Relaxed structures: Fddd TiSi2(001) on Fm-3m Au(110)

5 cells of TiSi2(001) on 8 of Au(110), with [3-10] along [001]; the film is strained by −0.4% and −2.2% in the plane and +0.9% along its normal. The learned potential PET-MAD placed the film on the substrate, for up to three pairs of terminations. DFT then relaxed up to 6 Å on each side of the interface, with the rest of the substrate held and the rest of the film rigid, and the same atoms of each slab alone.

The interface (64 Au, 60 Si and 30 Ti atoms), relaxed in r2SCAN+rVV10:
154
Lattice="0 8.2232 0 -11.6294 -4.1116 0 0 0 35.84" pbc="T T F"
Au -10.17 -2.059 6.567
Au -7.262 -2.059 6.567
Au -10.17 2.052 6.567
Au -7.262 2.052 6.567
Au -4.355 2.052 6.567
Au -1.448 2.052 6.567
Au -4.355 6.164 6.567
Au -1.448 6.164 6.567
Au -11.625 -0.004 7.826
Au -8.717 -0.004 7.826
Au -5.81 -0.004 7.826
Au -2.903 -0.004 7.826
Au -11.625 4.108 7.826
Au -8.717 4.108 7.826
Au -5.81 4.108 7.826
Au -2.903 4.108 7.826
Au -10.172 -2.057 9.41
Au -7.264 -2.057 9.41
Au -10.172 2.054 9.41
Au -7.264 2.054 9.41
Au -4.357 2.054 9.41
Au -1.45 2.054 9.41
Au -4.357 6.166 9.41
Au -1.45 6.166 9.41
Au -11.628 -4.111 10.824
Au -11.628 0.001 10.824
Au -8.72 0.001 10.824
Au -5.813 0.001 10.824
Au -2.906 0.001 10.824
Au -8.72 4.112 10.824
Au -5.813 4.112 10.824
Au -2.906 4.112 10.824
Au -10.178 -2.055 12.284
Au -7.273 -2.054 12.285
Au -10.175 2.053 12.29
Au -7.268 2.058 12.278
Au -4.362 2.061 12.294
Au -1.453 2.059 12.313
Au -4.367 6.166 12.291
Au -1.446 6.166 12.313
Au -8.723 -0.008 13.732
Au -5.816 -0.014 13.715
Au -2.894 0.007 13.692
Au -8.728 4.118 13.715
Au -5.817 4.133 13.732
Au -2.908 4.108 13.703
Au -0.003 4.128 13.723
Au -0.017 8.206 13.723
Au -10.154 -2.063 15.187
Au -7.278 -2.051 15.246
Au -10.144 2.053 15.23
Au -7.28 2.059 15.167
Au -4.424 2.051 15.218
Au -4.371 6.187 15.231
Au -1.404 2.098 15.302
Au -1.472 6.133 15.34
Au -2.912 0.058 16.487
Au -3.013 4.074 16.513
Au -11.524 0.008 16.573
Au -8.671 0.008 16.642
Au -5.838 0.008 16.592
Au -11.58 4.095 16.557
Au -8.716 4.104 16.603
Au -5.892 4.117 16.623
Ti -7.361 -2.057 18.435
Ti -9.841 2.053 18.472
Ti -4.908 2.055 18.515
Si -9.873 -3.427 18.605
Si -9.906 -0.701 18.599
Si -7.294 0.703 18.567
Ti -0.561 2.049 18.567
Si -7.374 3.403 18.564
Ti -2.67 6.169 18.568
Si -4.919 -0.66 18.699
Si -4.891 4.778 18.691
Si -2.716 0.568 18.821
Si -2.692 3.535 18.82
Si -0.519 4.712 18.799
Si -0.509 7.614 18.806
Si -7.365 4.78 20.649
Ti -9.714 -2.061 20.71
Si -7.427 -0.67 20.656
Si -9.692 0.66 20.686
Si -5.042 0.683 20.733
Ti -7.397 2.054 20.683
Si -9.749 3.433 20.681
Si -5.097 3.43 20.736
Si -2.771 -0.717 20.829
Si -0.391 0.702 20.807
Ti -2.749 2.054 20.814
Si -0.442 3.401 20.8
Si -2.717 4.824 20.824
Ti -5.081 6.169 20.76
Ti -0.404 6.159 20.809
Si -10.888 -2.712 22.898
Si -8.513 -1.4 22.866
Ti -10.865 0.004 22.886
Ti -6.246 -0.011 22.864
Ti -1.575 -0.002 22.918
Si -8.588 1.396 22.864
Si -3.954 1.385 22.91
Si -10.825 2.72 22.899
Si -6.213 2.705 22.875
Si -1.552 2.715 22.923
Ti -8.55 4.111 22.852
Ti -3.922 4.102 22.901
Si -6.287 5.499 22.881
Si -1.595 5.502 22.926
Si -3.901 6.82 22.915
Si -8.586 -2.713 25.019
Si -10.853 -1.407 25.018
Si -6.201 -1.407 25.018
Ti -8.557 -0.004 25.008
Ti -3.905 -0.004 25.008
Si -10.912 1.399 25.019
Si -6.261 1.399 25.019
Si -1.609 1.399 25.019
Si -8.527 2.704 25.018
Si -3.876 2.704 25.018
Ti -10.883 4.107 25.008
Ti -6.231 4.107 25.008
Ti -1.579 4.107 25.008
Si -3.935 5.51 25.019
Si -1.55 6.816 25.018
Si -9.753 -0.68 27.137
Si -5.101 -0.679 27.137
Si -7.365 0.679 27.137
Si -2.713 0.679 27.137
Si -7.427 3.432 27.137
Si -2.775 3.432 27.137
Si -9.691 4.791 27.137
Si -5.039 4.791 27.137
Si -0.387 4.791 27.137
Si -0.449 7.544 27.137
Ti -7.395 -2.056 27.164
Ti -9.721 2.056 27.164
Ti -5.069 2.056 27.164
Ti -0.418 2.056 27.164
Ti -2.744 6.167 27.164
Ti -9.723 -2.057 29.284
Si -7.406 -0.582 29.251
Si -2.754 -0.582 29.251
Si -9.713 0.58 29.251
Si -5.061 0.58 29.251
Si -0.41 0.58 29.251
Ti -7.397 2.055 29.284
Ti -2.745 2.055 29.284
Si -9.732 3.53 29.251
Si -5.08 3.53 29.251
Si -0.428 3.53 29.251
Si -7.387 4.692 29.251
Si -2.736 4.692 29.251
Ti -5.071 6.166 29.284
Ti -0.419 6.166 29.284

The strained slab of Fddd TiSi2(001) alone (60 Si and 30 Ti atoms), relaxed in r2SCAN+rVV10:
90
Lattice="0 8.2232 0 -11.6294 -4.1116 0 0 0 24" pbc="T T F"
Ti -7.391 -2.061 6.637
Ti -9.716 2.051 6.637
Ti -5.065 2.051 6.637
Ti -0.413 2.051 6.637
Ti -2.739 6.162 6.637
Si -9.736 -0.601 6.664
Si -5.084 -0.601 6.664
Si -7.371 0.59 6.663
Si -2.72 0.59 6.663
Si -7.41 3.511 6.664
Si -2.759 3.511 6.664
Si -9.697 4.702 6.663
Si -5.045 4.702 6.663
Si -0.394 4.702 6.663
Si -0.433 7.623 6.664
Ti -9.716 -2.061 8.764
Si -7.419 -0.668 8.796
Si -2.767 -0.668 8.796
Si -9.687 0.657 8.796
Si -5.035 0.657 8.796
Si -0.384 0.657 8.796
Ti -7.39 2.05 8.764
Ti -2.738 2.05 8.764
Si -9.745 3.443 8.796
Si -5.093 3.443 8.796
Si -0.442 3.443 8.796
Si -7.361 4.769 8.796
Si -2.71 4.769 8.796
Ti -5.064 6.162 8.764
Ti -0.413 6.162 8.764
Si -10.905 -2.717 10.929
Si -8.526 -1.407 10.929
Ti -10.878 -0.006 10.936
Ti -6.227 -0.006 10.936
Ti -1.575 -0.006 10.936
Si -8.579 1.395 10.929
Si -3.927 1.395 10.929
Si -10.852 2.704 10.929
Si -6.2 2.704 10.929
Si -1.548 2.704 10.929
Ti -8.553 4.106 10.936
Ti -3.901 4.106 10.936
Si -6.253 5.506 10.929
Si -1.601 5.506 10.929
Si -3.874 6.816 10.929
Ti -8.552 -0.007 13.046
Ti -3.9 -0.007 13.046
Ti -10.877 4.105 13.046
Ti -6.226 4.105 13.046
Ti -1.574 4.105 13.046
Si -8.581 -2.716 13.056
Si -10.848 -1.41 13.056
Si -6.196 -1.41 13.056
Si -10.907 1.396 13.056
Si -6.255 1.396 13.056
Si -1.603 1.396 13.056
Si -8.522 2.702 13.056
Si -3.87 2.702 13.056
Si -3.929 5.508 13.056
Si -1.544 6.814 13.056
Ti -7.39 -2.058 15.202
Si -9.747 -0.682 15.175
Si -5.095 -0.682 15.175
Si -7.359 0.677 15.175
Si -2.708 0.677 15.175
Ti -9.716 2.053 15.202
Ti -5.064 2.053 15.202
Ti -0.412 2.053 15.202
Si -7.421 3.43 15.175
Si -2.769 3.43 15.175
Si -9.685 4.788 15.175
Si -5.034 4.788 15.175
Si -0.382 4.788 15.175
Ti -2.738 6.165 15.202
Si -0.444 7.541 15.175
Ti -9.717 -2.059 17.322
Si -7.4 -0.584 17.289
Si -2.748 -0.584 17.289
Si -9.708 0.578 17.289
Si -5.056 0.578 17.289
Si -0.404 0.578 17.289
Ti -7.391 2.052 17.322
Ti -2.74 2.052 17.322
Si -9.726 3.527 17.289
Si -5.074 3.527 17.289
Si -0.423 3.527 17.289
Si -7.382 4.689 17.289
Si -2.73 4.689 17.289
Ti -5.066 6.164 17.322
Ti -0.414 6.164 17.322
